Relaxed surfaces of FePd5 (Cmmm)

Miller indices refer to the conventional cell with roughly a = 3.9 Å, b = 11.6 Å, c = 3.9 Å. A slab's termination, or an adsorbate's site, needn't be the most stable one. Unless it was free, the lattice is the bulk crystal's, which may come from another functional.

A (131) slab with Pd12 beyond the crystal's formula (3 Fe and 27 Pd atoms, net moment 20 μB), relaxed in r2SCAN:
30
Lattice="5.5131 0 0 -1.4263 7.0859 0 0 0 23.3053" pbc="T T F"
Pd 2.745 1.564 7.139
Pd -0.02 1.544 7.171
Pd 1.35 3.925 7.198
Pd 4.103 3.922 7.179
Pd -0.063 6.295 7.214
Pd 2.724 6.298 7.201
Fe 0.01 0.002 9.344
Pd 1.355 2.295 9.416
Pd 4.138 2.32 9.425
Pd 1.339 7.051 9.444
Pd -0.02 4.734 9.469
Pd 2.737 4.753 9.468
Pd 1.392 0.719 11.628
Pd 4.156 0.703 11.616
Pd -0.005 3.166 11.69
Pd 2.759 3.15 11.678
Fe 1.362 5.478 11.653
Pd 4.119 5.478 11.653
Pd -0.013 6.202 13.837
Pd 2.744 6.221 13.836
Pd 0.013 1.549 13.88
Pd 2.796 1.574 13.889
Pd 1.385 3.904 13.862
Fe 4.141 3.868 13.961
Pd 4.171 2.325 16.134
Pd 0 4.657 16.104
Pd 2.788 4.66 16.092
Pd -1.379 7.033 16.126
Pd 1.374 7.03 16.108
Pd 1.406 2.305 16.166

A (131) slab with Pd12 beyond the crystal's formula (8 Fe and 52 Pd atoms, net moment 46.2 μB), relaxed in r2SCAN:
60
Lattice="7.2281 0 0 2.1759 10.8095 0 0 0 23.3053" pbc="T T F"
Pd 4.11 0.646 7.17
Pd 6.766 1.511 7.187
Pd 4.661 3.289 7.181
Pd 7.32 4.189 7.186
Pd 2.616 5.075 7.161
Pd 5.218 6 7.181
Pd 7.826 6.878 7.207
Pd 3.182 7.808 7.15
Pd 5.772 8.722 7.2
Pd 8.388 9.643 7.221
Pd 3.722 10.575 7.169
Fe 2.132 2.403 7.342
Fe 8.311 5.401 9.342
Pd 2.554 0.897 9.412
Pd 7.756 2.705 9.402
Pd 3.087 3.619 9.396
Pd 3.64 6.294 9.428
Pd 8.825 8.106 9.442
Pd 4.162 9.033 9.418
Fe 9.4 10.8 9.35
Pd 5.222 1.786 9.464
Pd 5.749 4.49 9.459
Pd 6.291 7.193 9.464
Pd 6.823 9.902 9.461
Pd 0.952 1.201 11.601
Pd 1.516 3.895 11.614
Pd 2.045 6.593 11.609
Fe 7.292 8.39 11.633
Pd 2.609 9.304 11.629
Pd 5.645 0.286 11.653
Pd 3.629 2.077 11.676
Fe 6.174 2.992 11.672
Pd 4.193 4.789 11.696
Pd 6.733 5.691 11.653
Pd 4.722 7.487 11.691
Pd 5.286 10.18 11.704
Pd 6.643 1.479 13.845
Pd 7.175 4.188 13.841
Pd 7.717 6.891 13.846
Pd 8.244 9.595 13.842
Pd 2.076 2.348 13.888
Pd 4.641 3.275 13.863
Pd 2.598 5.087 13.878
Pd 3.151 7.762 13.91
Pd 5.71 8.677 13.903
Pd 3.683 10.485 13.893
Fe 4.066 0.582 13.955
Fe 5.155 5.98 13.963
Fe 4.106 8.978 15.964
Pd 2.515 0.807 16.136
Pd 5.078 1.739 16.084
Pd 7.694 2.659 16.106
Pd 5.64 4.503 16.098
Pd 8.248 5.382 16.124
Pd 3.622 6.306 16.144
Pd 6.146 7.192 16.119
Pd 8.805 8.093 16.124
Pd 6.7 9.871 16.119
Pd 9.356 10.735 16.135
Pd 3.056 3.573 16.155

A (131) slab (5 Fe and 25 Pd atoms, net moment 26 μB), relaxed in r2SCAN:
30
Lattice="5.5131 0 0 -1.4263 7.0859 0 0 0 23.3053" pbc="T T F"
Pd -0.042 1.58 7.161
Pd 1.355 3.926 7.183
Pd 4.075 3.919 7.173
Pd -0.058 6.378 7.185
Pd 2.705 6.353 7.183
Fe 2.737 1.633 7.352
Fe -1.422 7.084 9.34
Pd 1.352 2.32 9.398
Pd 4.129 2.339 9.416
Pd 1.331 7.077 9.397
Pd -0.03 4.758 9.452
Pd 2.728 4.768 9.459
Pd 1.395 0.721 11.614
Pd 4.153 0.698 11.596
Pd 2.756 3.149 11.691
Pd -0.002 3.171 11.709
Fe 1.362 5.478 11.653
Pd 4.119 5.478 11.653
Pd -0.004 6.187 13.846
Pd 0.022 1.53 13.89
Pd 2.799 1.549 13.907
Pd 1.394 3.878 13.909
Pd 2.755 6.197 13.853
Fe 4.147 3.871 13.966
Fe 1.414 2.236 15.953
Pd 4.193 2.29 16.144
Pd 0.019 4.602 16.122
Pd 2.782 4.577 16.12
Pd -1.351 7.036 16.133
Pd 1.37 7.029 16.122

A (131) slab with Fe3Pd3 beyond the crystal's formula (12 Fe and 48 Pd atoms, net moment 57.5 μB), relaxed in r2SCAN:
60
Lattice="7.2281 0 0 2.1759 10.8095 0 0 0 27.7111" pbc="T T F"
Pd 5.682 0.126 9.319
Pd 0.984 1.177 9.363
Pd 3.698 2.04 9.391
Pd 1.527 3.874 9.378
Pd 4.178 4.79 9.39
Pd 6.714 5.704 9.357
Pd 2.024 6.767 9.355
Pd 4.684 7.487 9.383
Pd 5.254 10.18 9.381
Fe 6.21 2.97 9.549
Fe 7.203 8.352 9.544
Fe 2.716 9.313 9.6
Fe 4.07 0.569 11.554
Pd 6.609 1.449 11.576
Pd 2.067 2.358 11.641
Pd 4.599 3.289 11.607
Pd 7.163 4.183 11.59
Pd 2.583 5.084 11.635
Fe 5.152 5.964 11.552
Pd 7.701 6.865 11.617
Pd 5.679 8.693 11.613
Pd 8.256 9.562 11.587
Pd 3.663 10.481 11.645
Pd 3.139 7.776 11.654
Pd 5.022 1.768 13.803
Fe 3.024 3.561 13.833
Pd 5.587 4.471 13.821
Pd 6.102 7.179 13.807
Pd 6.672 9.878 13.838
Pd 2.479 0.858 13.856
Pd 7.69 2.648 13.873
Pd 8.26 5.346 13.904
Pd 3.567 6.263 13.856
Pd 8.775 8.055 13.89
Fe 4.109 8.965 13.878
Pd 9.34 10.757 13.909
Pd 5.577 0.267 16.135
Pd 3.471 2.045 16.066
Pd 6.106 2.963 16.124
Pd 1.455 3.832 16.098
Pd 3.995 4.749 16.057
Pd 6.661 5.661 16.094
Pd 4.551 7.441 16.076
Pd 7.199 8.343 16.121
Pd 2.535 9.236 16.104
Pd 5.067 10.168 16.07
Fe 0.888 1.147 16.157
Fe 1.982 6.561 16.159
Fe 4.418 3.213 18.111
Fe 7.158 4.174 18.167
Fe 8.152 9.555 18.162
Pd 3.974 0.539 18.348
Pd 1.88 2.345 18.33
Pd 2.45 5.038 18.328
Pd 2.956 7.735 18.321
Pd 5.607 8.652 18.333
Pd 3.436 10.486 18.321
Pd 6.504 1.59 18.392
Pd 5.11 5.758 18.356
Pd 7.648 6.821 18.354
